Relaxed structures: Pm-3m PrCd(100) on Fm-3m Cu(100)

4 cells of PrCd(100) on 9 of Cu(100), with [001] along [011]; the film is strained by −1.7% and −1.7% in the plane and +3.2% along its normal. The learned potential PET-MAD placed the film on the substrate, for up to three pairs of terminations. DFT then relaxed up to 6 Å on each side of the interface, with the rest of the substrate held and the rest of the film rigid, and the same atoms of each slab alone.

The interface (12 Cd, 63 Cu and 12 Pr atoms), relaxed in r2SCAN+rVV10:
87
Lattice="7.5718 0 0 0 7.5718 0 0 0 38.4" pbc="T T F"
Cu 0 2.523 7.67
Cu 2.524 2.523 7.67
Cu 5.048 2.523 7.67
Cu 0 5.047 7.67
Cu 2.524 5.047 7.67
Cu 5.048 5.047 7.67
Cu 0 7.57 7.67
Cu 2.524 7.57 7.67
Cu 5.048 7.57 7.67
Cu 1.261 1.261 9.388
Cu 3.785 1.261 9.388
Cu 6.309 1.261 9.388
Cu 1.261 3.784 9.388
Cu 3.785 3.784 9.388
Cu 6.309 3.784 9.388
Cu 1.261 6.308 9.388
Cu 3.785 6.308 9.388
Cu 6.309 6.308 9.388
Cu 0.001 0.001 11.166
Cu 2.525 0.001 11.166
Cu 5.048 0.001 11.166
Cu 0.001 2.525 11.166
Cu 2.525 2.525 11.166
Cu 5.048 2.525 11.166
Cu 0.001 5.049 11.166
Cu 2.525 5.049 11.166
Cu 5.048 5.049 11.166
Cu 1.262 1.262 12.92
Cu 3.786 1.262 12.92
Cu 6.31 1.262 12.92
Cu 1.262 3.786 12.92
Cu 3.786 3.786 12.92
Cu 6.31 3.786 12.92
Cu 1.262 6.31 12.92
Cu 3.786 6.31 12.92
Cu 6.31 6.31 12.92
Cu 0.003 0 14.694
Cu 2.54 0 14.709
Cu 5.025 0 14.706
Cu 0.002 2.544 14.708
Cu 2.541 2.546 14.72
Cu 5.023 2.545 14.718
Cu 0.002 5.028 14.708
Cu 2.541 5.026 14.72
Cu 5.023 5.027 14.718
Cu 1.291 1.293 16.422
Cu 6.28 1.291 16.405
Cu 1.291 6.279 16.423
Cu 6.28 6.282 16.406
Cu 3.78 1.297 16.517
Cu 1.293 3.787 16.527
Cu 6.273 3.787 16.51
Cu 3.78 6.276 16.518
Cu 3.776 3.787 16.638
Cu 7.566 0.001 17.989
Cu 2.478 0.001 18.191
Cu 5.095 0.001 18.163
Cu 7.559 2.477 18.177
Cu 7.559 5.096 18.18
Cu 2.468 2.474 18.425
Cu 5.094 2.472 18.384
Cu 2.469 5.1 18.426
Cu 5.094 5.101 18.385
Pr 0.094 3.781 20.731
Pr 0.083 7.567 20.684
Pr 3.864 7.571 20.732
Pr 3.873 3.785 20.802
Cd 1.94 1.855 22.716
Cd 5.796 1.855 22.717
Cd 1.939 5.711 22.716
Cd 5.797 5.711 22.718
Pr 0.081 3.784 24.64
Pr 3.865 3.783 24.614
Pr 3.867 7.569 24.639
Pr 0.083 7.57 24.695
Cd 1.973 1.89 26.597
Cd 5.759 1.89 26.597
Cd 1.973 5.676 26.597
Cd 5.759 5.676 26.597
Pr 0.078 3.776 28.642
Pr 3.864 3.776 28.642
Pr 0.078 7.562 28.642
Pr 3.864 7.562 28.642
Cd 1.973 1.883 30.579
Cd 5.759 1.883 30.579
Cd 1.973 5.669 30.579
Cd 5.759 5.669 30.579

The strained slab of Pm-3m PrCd(100) alone (12 Cd and 12 Pr atoms), relaxed in r2SCAN+rVV10:
24
Lattice="7.5718 0 0 0 7.5718 0 0 0 23.04" pbc="T T F"
Pr 0.06 0.001 6.689
Pr 3.846 0.001 6.689
Pr 0.06 3.787 6.689
Pr 3.846 3.787 6.689
Cd 1.953 1.893 8.563
Cd 5.739 1.893 8.563
Cd 1.953 5.679 8.563
Cd 5.739 5.679 8.563
Pr 0.059 0 10.552
Pr 3.845 0 10.552
Pr 0.059 3.786 10.552
Pr 3.845 3.786 10.552
Cd 1.952 1.893 12.545
Cd 5.738 1.893 12.545
Cd 1.952 5.678 12.545
Cd 5.738 5.678 12.545
Pr 0.056 3.778 14.59
Pr 3.842 3.778 14.59
Pr 0.056 7.564 14.59
Pr 3.842 7.564 14.59
Cd 1.951 1.885 16.527
Cd 5.737 1.885 16.527
Cd 1.951 5.671 16.527
Cd 5.737 5.671 16.527

The interface (12 Cd, 63 Cu and 12 Pr atoms), relaxed in r2SCAN+rVV10:
87
Lattice="7.5718 0 0 0 7.5718 0 0 0 35.84" pbc="T T F"
Cu 0 2.523 6.864
Cu 2.524 2.523 6.864
Cu 5.048 2.523 6.864
Cu 0 5.047 6.864
Cu 2.524 5.047 6.864
Cu 5.048 5.047 6.864
Cu 0 7.57 6.864
Cu 2.524 7.57 6.864
Cu 5.048 7.57 6.864
Cu 1.261 1.261 8.582
Cu 3.785 1.261 8.582
Cu 6.309 1.261 8.582
Cu 1.261 3.784 8.582
Cu 3.785 3.784 8.582
Cu 6.309 3.784 8.582
Cu 1.261 6.308 8.582
Cu 3.785 6.308 8.582
Cu 6.309 6.308 8.582
Cu 0.001 0.001 10.359
Cu 2.525 0.001 10.359
Cu 5.048 0.001 10.359
Cu 0.001 2.525 10.359
Cu 2.525 2.525 10.359
Cu 5.048 2.525 10.359
Cu 0.001 5.049 10.359
Cu 2.525 5.049 10.359
Cu 5.048 5.049 10.359
Cu 1.262 1.262 12.113
Cu 3.786 1.262 12.113
Cu 6.31 1.262 12.113
Cu 1.262 3.786 12.113
Cu 3.786 3.786 12.113
Cu 6.31 3.786 12.113
Cu 1.262 6.31 12.113
Cu 3.786 6.31 12.113
Cu 6.31 6.31 12.113
Cu 0 0.003 13.895
Cu 2.517 0.007 13.887
Cu 5.055 0.007 13.887
Cu 0 2.524 13.891
Cu 2.521 2.524 13.895
Cu 5.051 2.524 13.895
Cu 0 5.045 13.895
Cu 2.517 5.041 13.887
Cu 5.055 5.041 13.887
Cu 3.786 6.31 15.607
Cu 1.254 1.271 15.688
Cu 3.786 1.268 15.653
Cu 6.319 1.27 15.688
Cu 1.254 3.778 15.687
Cu 3.786 3.78 15.653
Cu 6.319 3.777 15.687
Cu 1.256 6.31 15.653
Cu 6.316 6.31 15.653
Cu 2.565 2.524 17.447
Cu 5.008 2.524 17.446
Cu 0 5.089 17.446
Cu 2.565 5.09 17.388
Cu 5.007 5.089 17.387
Cu 0.001 7.532 17.447
Cu 2.566 7.531 17.388
Cu 5.007 7.531 17.388
Cu 0.001 2.524 17.497
Cd 1.466 1.06 19.411
Cd 6.107 1.06 19.41
Cd 1.465 3.99 19.41
Cd 6.108 3.989 19.409
Pr 3.786 6.311 20.125
Pr 3.787 2.526 20.996
Pr 7.569 6.311 20.997
Pr -0.001 2.526 21.829
Cd 2.175 0.35 22.867
Cd 5.396 0.351 22.874
Cd 2.175 4.702 22.869
Cd 5.396 4.7 22.875
Pr 3.781 2.527 25.001
Pr 7.567 2.527 25.001
Pr 3.781 6.313 25.001
Pr 7.567 6.313 25.001
Cd 1.89 0.629 27.114
Cd 5.676 0.629 27.114
Cd 1.89 4.415 27.114
Cd 5.676 4.415 27.114
Pr 3.782 2.521 28.997
Pr 7.568 2.521 28.997
Pr 3.782 6.307 28.997
Pr 7.568 6.307 28.997

The strained slab of Pm-3m PrCd(100) alone (12 Cd and 12 Pr atoms), relaxed in r2SCAN+rVV10:
24
Lattice="7.5718 0 0 0 7.5718 0 0 0 23.04" pbc="T T F"
Cd 1.887 0.633 6.56
Cd 5.673 0.633 6.56
Cd 1.887 4.419 6.56
Cd 5.673 4.419 6.56
Pr 3.779 2.526 8.499
Pr 7.565 2.526 8.499
Pr 3.779 6.312 8.499
Pr 7.565 6.312 8.499
Cd 1.885 0.635 10.53
Cd 5.671 0.635 10.53
Cd 1.885 4.421 10.53
Cd 5.671 4.421 10.53
Pr 3.776 2.529 12.534
Pr 7.562 2.529 12.534
Pr 3.776 6.315 12.534
Pr 7.562 6.315 12.534
Cd 1.885 0.632 14.647
Cd 5.671 0.632 14.647
Cd 1.885 4.418 14.647
Cd 5.671 4.418 14.647
Pr 3.777 2.523 16.53
Pr 7.563 2.523 16.53
Pr 3.777 6.309 16.53
Pr 7.563 6.309 16.53
